Relaxed structures: P4/nmm PrSF(001) on Pa-3 SrN2O6(100)

4 cells of PrSF(001) on 1 of SrN2O6(100), with [010] along [010]; the film is strained by −3.3% and −3.3% in the plane and +3.6% along its normal. The learned potential PET-MAD placed the film on the substrate, for up to three pairs of terminations. DFT then relaxed up to 6 Å on each side of the interface, with the rest of the substrate held and the rest of the film rigid, and the same atoms of each slab alone.

The interface (24 F, 20 N, 60 O, 24 Pr, 24 S and 10 Sr atoms), relaxed in r2SCAN+rVV10:
162
Lattice="7.684 0 0 0 7.684 0 0 0 53.76" pbc="T T F"
O 5.632 3.276 6.51
O 5.904 7.111 6.507
O 7.386 2.014 6.743
O 4.137 5.858 6.75
N 6.281 2.42 7.12
N 5.249 6.258 7.123
O 5.785 1.939 8.202
O 5.745 5.778 8.205
Sr 7.615 0.006 8.445
O 2.247 1.552 8.421
Sr 3.914 3.849 8.447
O 1.594 5.395 8.425
N 2.687 1.147 9.523
N 1.154 4.989 9.528
O 2.175 0.143 10.069
O 3.623 1.745 10.088
O 1.659 3.982 10.07
O 0.217 5.588 10.093
O 5.991 0.169 10.555
O 7.496 1.721 10.603
O 5.527 4.004 10.562
O 4.031 5.565 10.602
N 6.476 1.188 11.091
N 5.048 5.03 11.092
O 5.94 1.676 12.109
O 5.586 5.518 12.109
Sr 3.842 0 12.277
Sr 0 3.842 12.277
O 2.098 2.166 12.446
O 1.744 6.008 12.446
N 2.646 2.646 13.473
N 1.195 6.488 13.473
O 3.674 2.098 13.953
O 2.166 3.674 14.021
O 0.168 5.94 13.953
O 1.676 7.516 14.021
O 7.516 2.098 14.444
O 6.008 3.674 14.375
O 4.011 5.94 14.444
O 5.518 7.516 14.375
N 6.488 2.646 14.924
N 5.037 6.488 14.924
O 5.94 2.166 15.951
O 5.586 6.008 15.951
Sr 0 0 16.119
Sr 3.842 3.842 16.119
O 2.098 1.676 16.288
O 1.744 5.518 16.288
N 2.646 1.195 17.315
N 1.195 5.037 17.315
O 3.674 1.744 17.795
O 0.168 5.586 17.795
O 2.166 0.168 17.863
O 1.676 4.011 17.863
O 6.008 0.168 18.217
O 5.518 4.011 18.217
O 7.516 1.744 18.286
O 4.011 5.586 18.286
N 6.488 1.195 18.766
N 5.037 5.037 18.766
O 5.94 1.676 19.793
O 5.586 5.518 19.793
Sr 3.842 0 19.961
Sr 0 3.842 19.961
O 2.102 2.175 20.149
O 1.742 6.016 20.149
N 2.648 2.665 21.164
N 1.195 6.506 21.164
O 3.691 2.144 21.623
O 0.152 5.986 21.623
O 2.154 3.67 21.72
O 1.689 7.511 21.721
O 7.48 1.99 22.069
O 4.045 5.833 22.071
O 6.111 3.668 22.161
O 5.413 7.512 22.162
N 6.593 2.626 22.668
N 4.932 6.47 22.67
O 6.164 2.222 23.777
Sr 3.934 3.731 23.8
O 5.361 6.066 23.779
Sr 7.592 7.573 23.799
O 1.839 1.823 23.867
O 2.005 5.665 23.865
O 3.763 1.083 24.514
O 0.08 4.927 24.516
N 2.539 1.087 24.609
N 1.305 4.931 24.608
O 1.921 0.354 25.447
O 1.92 4.198 25.447
S 7.604 2.431 27.138
S 3.902 2.512 27.128
S 3.921 6.273 27.138
S 7.623 6.354 27.129
Pr 1.931 0.543 28.044
Pr 1.911 4.385 28.044
Pr 5.758 0.55 28.199
Pr 5.768 4.392 28.199
F 3.818 0.555 29.746
F 1.923 2.469 29.709
F 0.023 4.397 29.746
F 1.918 6.311 29.709
F 0.018 0.545 29.764
F 5.754 2.471 29.797
F 3.823 4.387 29.764
F 5.771 6.313 29.797
Pr 0.009 2.47 31.379
Pr 3.83 2.473 31.388
Pr 0.011 6.315 31.387
Pr 3.832 6.312 31.379
S 1.921 0.551 32.308
S 5.763 0.551 32.308
S 1.921 4.393 32.308
S 5.763 4.393 32.308
S -0.001 2.472 34.381
S 3.841 2.472 34.381
S -0.001 6.314 34.381
S 3.841 6.314 34.381
Pr 1.92 0.551 35.303
Pr 5.762 0.551 35.303
Pr 1.92 4.393 35.303
Pr 5.762 4.393 35.303
F 0 0.551 36.933
F 3.842 0.551 36.933
F 1.921 2.472 36.936
F 5.763 2.472 36.936
F 0 4.393 36.933
F 3.842 4.393 36.933
F 1.921 6.314 36.936
F 5.763 6.314 36.936
Pr -0.001 2.472 38.566
Pr 3.841 2.472 38.566
Pr -0.001 6.314 38.566
Pr 3.841 6.314 38.566
S 1.921 0.551 39.487
S 5.763 0.551 39.487
S 1.921 4.393 39.487
S 5.763 4.393 39.487
S -0.001 2.472 41.56
S 3.841 2.472 41.56
S -0.001 6.314 41.56
S 3.841 6.314 41.56
Pr 1.919 0.549 42.506
Pr 5.762 0.549 42.506
Pr 1.919 4.391 42.506
Pr 5.762 4.391 42.506
F 0.004 0.551 44.177
F 3.846 0.551 44.177
F 1.919 2.47 44.179
F 5.761 2.47 44.179
F 0.004 4.393 44.177
F 3.846 4.393 44.177
F 1.919 6.312 44.179
F 5.761 6.312 44.179
Pr 3.838 2.472 45.863
Pr 7.68 2.472 45.863
Pr 3.838 6.314 45.863
Pr 7.68 6.314 45.863
S 1.918 0.555 46.87
S 5.76 0.555 46.87
S 1.918 4.397 46.87
S 5.76 4.397 46.87

The strained slab of P4/nmm PrSF(001) alone (24 F, 24 Pr and 24 S atoms), relaxed in r2SCAN+rVV10:
72
Lattice="7.684 0 0 0 7.684 0 0 0 33.6" pbc="T T F"
S 3.839 2.487 6.979
S 7.681 2.487 6.979
S 3.839 6.329 6.979
S 7.681 6.329 6.979
Pr 1.918 0.566 7.984
Pr 5.761 0.566 7.984
Pr 1.918 4.408 7.984
Pr 5.76 4.408 7.984
F 3.839 0.564 9.619
F 7.681 0.564 9.619
F 1.919 2.487 9.619
F 5.761 2.487 9.619
F 3.839 4.406 9.619
F 7.682 4.406 9.619
F 1.919 6.33 9.619
F 5.761 6.329 9.619
Pr 3.84 2.486 11.248
Pr 7.682 2.486 11.248
Pr 3.84 6.328 11.248
Pr 7.682 6.328 11.248
S 1.919 0.564 12.176
S 5.761 0.564 12.176
S 1.919 4.406 12.176
S 5.761 4.406 12.176
S 3.84 2.485 14.249
S 7.682 2.485 14.249
S 3.84 6.327 14.249
S 7.682 6.327 14.249
Pr 1.919 0.564 15.171
Pr 5.761 0.564 15.171
Pr 1.919 4.406 15.171
Pr 5.761 4.406 15.171
F 3.84 0.564 16.801
F 7.682 0.564 16.801
F 1.919 2.486 16.804
F 5.761 2.486 16.804
F 3.84 4.406 16.801
F 7.682 4.406 16.801
F 1.919 6.327 16.804
F 5.761 6.327 16.804
Pr 3.84 2.485 18.434
Pr 7.682 2.485 18.434
Pr 3.84 6.327 18.434
Pr 7.682 6.327 18.434
S 1.919 0.564 19.355
S 5.761 0.564 19.355
S 1.919 4.406 19.355
S 5.761 4.406 19.355
S 3.84 2.485 21.428
S 7.682 2.485 21.428
S 3.84 6.327 21.428
S 7.682 6.327 21.428
Pr 1.918 0.562 22.374
Pr 5.76 0.562 22.374
Pr 1.918 4.404 22.374
Pr 5.76 4.404 22.374
F 0.003 0.564 24.045
F 3.845 0.564 24.045
F 1.918 2.483 24.047
F 5.76 2.483 24.047
F 0.003 4.406 24.045
F 3.845 4.406 24.045
F 1.918 6.325 24.047
F 5.76 6.325 24.047
Pr 3.837 2.485 25.731
Pr 7.679 2.485 25.731
Pr 3.837 6.327 25.731
Pr 7.679 6.327 25.731
S 1.916 0.569 26.738
S 5.758 0.569 26.738
S 1.916 4.411 26.738
S 5.758 4.411 26.738
